Relaxed structures: P4/nmm PbBrF(001) on R-3m Al4C3(0001)

5 cells of PbBrF(001) on 9 of Al4C3(0001), with [110] along [10-10]; the film is strained by +1.6% and −2.3% in the plane and +1.0% along its normal. The learned potential PET-MAD placed the film on the substrate, for up to three pairs of terminations. DFT then relaxed up to 6 Å on each side of the interface, with the rest of the substrate held and the rest of the film rigid, and the same atoms of each slab alone.

The interface (108 Al, 30 Br, 81 C, 30 F and 30 Pb atoms), relaxed in r2SCAN+rVV10:
279
Lattice="0 5.7685 0 -14.9869 -2.8842 0 0 0 60.48" pbc="T T F"
Al -11.658 -0.966 6.837
Al -8.328 -0.966 6.837
Al -13.323 1.918 6.837
Al -9.993 1.918 6.837
Al -6.662 1.918 6.837
Al -3.332 1.918 6.837
Al -0.002 1.918 6.837
Al -4.997 4.802 6.837
Al -1.667 4.802 6.837
C -13.323 -0.005 7.074
C -9.993 -0.005 7.074
C -6.663 -0.005 7.074
C -3.332 -0.005 7.074
C -11.658 2.879 7.074
C -8.328 2.879 7.074
C -4.997 2.879 7.074
C -1.667 2.879 7.074
C -0.002 5.763 7.074
Al -13.32 -0.004 9.015
Al -9.989 -0.004 9.015
Al -6.659 -0.004 9.015
Al -3.329 -0.004 9.015
Al -14.985 2.881 9.015
Al -11.655 2.881 9.015
Al -8.324 2.881 9.015
Al -4.994 2.881 9.015
Al -1.663 2.881 9.015
C -11.656 -0.965 10.022
C -8.326 -0.965 10.022
C -13.322 1.919 10.022
C -9.991 1.92 10.022
C -6.661 1.919 10.022
C -3.33 1.919 10.022
C 0 1.919 10.022
C -4.996 4.804 10.022
C -1.665 4.804 10.022
Al -13.32 -1.928 11.003
Al -11.655 0.957 11.003
Al -8.325 0.957 11.003
Al -4.994 0.957 11.003
Al -1.664 0.957 11.003
Al -9.99 3.841 11.003
Al -6.66 3.841 11.003
Al -3.329 3.841 11.003
Al 0.001 3.841 11.003
C -13.322 -1.923 12.913
C -9.991 -1.923 12.913
C -11.656 0.961 12.913
C -8.326 0.961 12.913
C -4.996 0.961 12.913
C -1.665 0.961 12.913
C -6.661 3.846 12.913
C -3.33 3.846 12.913
C 0 3.846 12.913
Al -11.656 -0.961 13.25
Al -8.326 -0.961 13.25
Al -4.996 -0.961 13.25
Al -13.322 1.923 13.25
Al -9.991 1.923 13.25
Al -6.661 1.923 13.25
Al -3.33 1.923 13.25
Al 0 1.923 13.25
Al -1.665 4.807 13.25
Al -13.322 -1.923 15.068
Al -9.991 -1.923 15.068
Al -11.656 0.961 15.068
Al -8.326 0.961 15.068
Al -4.996 0.961 15.068
Al -1.665 0.961 15.068
Al -6.661 3.846 15.068
Al -3.33 3.846 15.068
Al 0 3.846 15.068
C -11.656 -0.961 15.406
C -8.326 -0.961 15.406
C -4.996 -0.961 15.406
C -13.322 1.923 15.406
C -9.991 1.923 15.406
C -6.661 1.923 15.406
C -3.33 1.923 15.406
C 0 1.923 15.406
C -1.665 4.807 15.406
Al -11.656 -0.961 17.318
Al -8.326 -0.961 17.318
Al -4.996 -0.961 17.318
Al -13.322 1.923 17.318
Al -9.991 1.923 17.318
Al -6.661 1.923 17.318
Al -3.33 1.923 17.318
Al 0 1.923 17.318
Al -1.665 4.807 17.318
C -13.322 -1.923 18.309
C -9.991 -1.923 18.309
C -11.656 0.961 18.309
C -8.326 0.961 18.309
C -4.996 0.961 18.309
C -1.665 0.961 18.309
C -6.661 3.846 18.309
C -3.33 3.846 18.309
C 0 3.846 18.309
Al -13.322 0 19.3
Al -9.991 0 19.3
Al -6.661 0 19.3
Al -3.33 0 19.3
Al 0 0 19.3
Al -11.656 2.884 19.3
Al -8.326 2.884 19.3
Al -4.996 2.884 19.3
Al -1.665 2.884 19.3
C -13.322 0 21.212
C -9.991 0 21.212
C -6.661 0 21.212
C -3.33 0 21.212
C 0 0 21.212
C -11.656 2.884 21.212
C -8.326 2.884 21.212
C -4.996 2.884 21.212
C -1.665 2.884 21.212
Al -13.322 -1.923 21.549
Al -9.991 -1.923 21.549
Al -11.656 0.961 21.549
Al -8.326 0.961 21.549
Al -4.996 0.961 21.549
Al -1.665 0.961 21.549
Al -6.661 3.846 21.549
Al -3.33 3.846 21.549
Al 0 3.846 21.549
Al -13.322 0 23.368
Al -9.991 0 23.368
Al -6.661 0 23.368
Al -3.33 0 23.368
Al 0 0 23.368
Al -11.656 2.884 23.368
Al -8.326 2.884 23.368
Al -4.996 2.884 23.368
Al -1.665 2.884 23.368
C -13.322 -1.923 23.705
C -9.991 -1.923 23.705
C -11.656 0.961 23.705
C -8.326 0.961 23.705
C -4.996 0.961 23.705
C -1.665 0.961 23.705
C -6.661 3.846 23.705
C -3.33 3.846 23.705
C 0 3.846 23.705
Al -13.318 -1.926 25.619
Al -9.997 -1.921 25.619
Al -14.983 0.967 25.619
Al -11.658 0.955 25.62
Al -8.326 0.968 25.619
Al -4.995 0.955 25.62
Al -1.669 0.967 25.619
Al -6.656 3.847 25.619
Al -3.334 3.842 25.619
C -13.319 0.001 26.61
C -9.996 0 26.607
C -6.657 -0.001 26.608
C -3.334 0.001 26.61
C -14.984 2.883 26.604
C -11.658 2.886 26.61
C -8.326 2.883 26.601
C -4.995 2.886 26.61
C -1.668 2.884 26.604
Al -14.983 -0.961 27.598
Al -11.663 -0.962 27.627
Al -8.327 -0.964 27.592
Al -13.311 1.923 27.62
Al -10.001 1.925 27.608
Al -6.652 1.925 27.608
Al -3.342 1.923 27.62
Al -4.991 4.806 27.627
Al -1.67 4.807 27.598
C -8.327 -0.968 29.522
C -9.993 1.923 29.542
C -6.66 1.922 29.543
C -0.002 1.919 29.529
C -1.664 4.802 29.529
C -11.659 -0.955 29.571
C -4.994 -0.954 29.571
C -13.319 1.927 29.561
C -3.335 1.927 29.56
Al -8.327 2.881 29.745
Al -13.332 0.003 29.81
Al -9.984 0.002 29.77
Al -6.67 0.001 29.77
Al -3.321 0.003 29.808
Al -0.004 -0.001 29.751
Al -11.653 2.888 29.835
Al -5.001 2.888 29.836
Al -1.664 2.883 29.751
Br -14.27 0.181 32.945
Br -2.366 0.18 32.947
Br -11.344 3.034 32.92
Br -5.294 3.035 32.919
Br -8.319 0.202 32.965
Pb -14.301 -2.715 34.208
Pb -11.329 0.171 34.189
Pb -5.312 0.173 34.19
Pb -8.32 3.048 34.214
Pb -2.34 3.051 34.208
F -12.816 -1.28 35.639
F -9.823 -1.281 35.638
F -6.815 -1.28 35.639
F -12.811 1.615 35.637
F -9.822 1.623 35.637
F -6.816 1.623 35.637
F -3.828 1.615 35.638
F -0.829 1.614 35.638
F -3.823 4.488 35.638
F -0.823 4.498 35.637
Pb -14.318 0.168 37.099
Pb -8.32 0.167 37.088
Pb -2.322 0.168 37.099
Pb -11.314 3.054 37.11
Pb -5.325 3.055 37.11
Br -14.314 -2.715 38.293
Br -11.317 0.169 38.293
Br -5.322 0.169 38.293
Br -8.319 3.054 38.293
Br -2.325 3.054 38.293
Br -14.314 0.169 40.575
Br -8.319 0.169 40.575
Br -2.325 0.169 40.575
Br -11.317 3.053 40.575
Br -5.322 3.053 40.575
Pb -14.315 -2.716 41.787
Pb -11.317 0.169 41.787
Pb -5.322 0.169 41.787
Pb -8.32 3.053 41.787
Pb -2.325 3.053 41.787
F -12.815 -1.273 43.248
F -9.819 -1.274 43.248
F -6.82 -1.273 43.248
F -12.816 1.611 43.248
F -9.818 1.611 43.248
F -6.821 1.611 43.248
F -3.823 1.611 43.248
F -0.826 1.611 43.248
F -3.824 4.495 43.248
F -0.825 4.495 43.248
Pb -14.312 0.174 44.707
Pb -8.318 0.174 44.707
Pb -2.323 0.174 44.707
Pb -11.315 3.058 44.707
Pb -5.32 3.058 44.707
Br -14.314 -2.715 45.916
Br -11.317 0.169 45.916
Br -5.322 0.169 45.916
Br -8.319 3.054 45.916
Br -2.325 3.054 45.916
Br -14.314 0.169 48.198
Br -8.319 0.169 48.198
Br -2.325 0.169 48.198
Br -11.317 3.053 48.198
Br -5.322 3.053 48.198
Pb -14.315 -2.715 49.421
Pb -11.317 0.17 49.421
Pb -5.323 0.17 49.421
Pb -8.32 3.054 49.421
Pb -2.325 3.054 49.421
F -12.812 -1.275 50.882
F -9.818 -1.273 50.891
F -6.817 -1.275 50.882
F -12.816 1.611 50.891
F -9.814 1.609 50.882
F -6.821 1.611 50.891
F -3.82 1.609 50.882
F -0.826 1.611 50.891
F -3.824 4.495 50.891
F -0.822 4.494 50.882
Pb -14.321 0.175 52.354
Pb -8.326 0.175 52.354
Pb -2.332 0.175 52.354
Pb -11.324 3.059 52.354
Pb -5.329 3.06 52.354
Br -14.304 -2.717 53.646
Br -11.307 0.167 53.646
Br -5.312 0.167 53.646
Br -8.309 3.052 53.646
Br -2.315 3.052 53.646

The strained slab of P4/nmm PbBrF(001) alone (30 Br, 30 F and 30 Pb atoms), relaxed in r2SCAN+rVV10:
90
Lattice="0 5.7685 0 -14.9869 -2.8842 0 0 0 34.56" pbc="T T F"
Br -14.307 0.159 6.927
Br -8.313 0.162 6.926
Br -2.319 0.159 6.924
Br -11.31 3.046 6.923
Br -5.314 3.046 6.925
Pb -14.319 -2.723 8.202
Pb -11.322 0.164 8.204
Pb -5.327 0.164 8.204
Pb -8.324 3.049 8.202
Pb -2.329 3.047 8.202
F -12.815 -1.282 9.652
F -9.817 -1.283 9.653
F -6.819 -1.282 9.653
F -12.813 1.602 9.653
F -9.817 1.604 9.654
F -6.818 1.602 9.653
F -3.822 1.604 9.654
F -0.823 1.601 9.651
F -3.821 4.485 9.653
F -0.826 4.487 9.653
Pb -14.314 0.16 11.108
Pb -8.319 0.16 11.108
Pb -2.325 0.16 11.108
Pb -11.318 3.045 11.108
Pb -5.322 3.044 11.109
Br -14.314 -2.725 12.326
Br -11.316 0.159 12.326
Br -5.322 0.159 12.326
Br -8.319 3.044 12.326
Br -2.324 3.044 12.326
Br -14.314 0.159 14.608
Br -8.319 0.159 14.608
Br -2.324 0.159 14.608
Br -11.316 3.043 14.608
Br -5.321 3.043 14.608
Pb -14.314 -2.725 15.819
Pb -11.317 0.159 15.819
Pb -5.322 0.159 15.819
Pb -8.319 3.043 15.819
Pb -2.325 3.043 15.819
F -12.815 -1.283 17.281
F -9.818 -1.283 17.281
F -6.82 -1.283 17.281
F -12.816 1.601 17.281
F -9.817 1.601 17.281
F -6.821 1.601 17.281
F -3.822 1.601 17.281
F -0.826 1.601 17.281
F -3.823 4.485 17.281
F -0.825 4.486 17.281
Pb -14.312 0.164 18.739
Pb -8.317 0.164 18.739
Pb -2.322 0.164 18.739
Pb -11.315 3.048 18.739
Pb -5.32 3.048 18.739
Br -14.314 -2.725 19.949
Br -11.316 0.159 19.949
Br -5.322 0.159 19.949
Br -8.319 3.044 19.949
Br -2.324 3.044 19.949
Br -14.314 0.159 22.231
Br -8.319 0.159 22.231
Br -2.324 0.159 22.231
Br -11.316 3.043 22.231
Br -5.321 3.043 22.231
Pb -14.314 -2.724 23.453
Pb -11.317 0.16 23.453
Pb -5.322 0.16 23.453
Pb -8.32 3.044 23.453
Pb -2.325 3.044 23.453
F -12.811 -1.285 24.915
F -9.818 -1.283 24.923
F -6.817 -1.285 24.915
F -12.815 1.601 24.923
F -9.814 1.599 24.915
F -6.821 1.601 24.923
F -3.819 1.599 24.915
F -0.826 1.601 24.923
F -3.823 4.485 24.923
F -0.822 4.484 24.915
Pb -14.321 0.165 26.387
Pb -8.326 0.165 26.387
Pb -2.331 0.165 26.387
Pb -11.323 3.05 26.387
Pb -5.329 3.05 26.387
Br -14.304 -2.727 27.679
Br -11.306 0.158 27.679
Br -5.312 0.158 27.679
Br -8.309 3.042 27.679
Br -2.314 3.042 27.679
